Relaxed point defects in LaAu3In4 (P4/mmm)

Each is one defect in a periodic cell, named by the atoms that it adds and removes. Nearby atoms may have rearranged, and its site needn't be the most stable one. Unless it was free, the lattice is the bulk crystal's, which may come from another functional.

One interstitial H atom (Au6HIn8La2), relaxed in r2SCAN with the lattice free:
17
Lattice="-4.6039 -4.5941 0.0002 -0.0001 9.1881 -0.0002 -0.0004 22.97 -9.1083" pbc="T T T"
La -0.093 22.947 -8.945
La -0.072 27.541 -8.945
H -2.384 28.704 -8.945
Au -2.384 25.279 -7.614
Au -2.384 20.7 -7.543
In -2.384 13.791 -6.033
In -0.104 16.033 -6.03
In -2.384 18.346 -5.989
In -0.061 20.627 -6.03
Au -0.082 13.725 -4.391
Au -0.082 18.319 -4.391
In -0.103 11.439 -2.752
In -2.384 13.752 -2.793
In -0.061 16.033 -2.752
In -2.384 9.197 -2.749
Au -2.384 2.309 -1.168
Au -2.384 6.918 -1.239
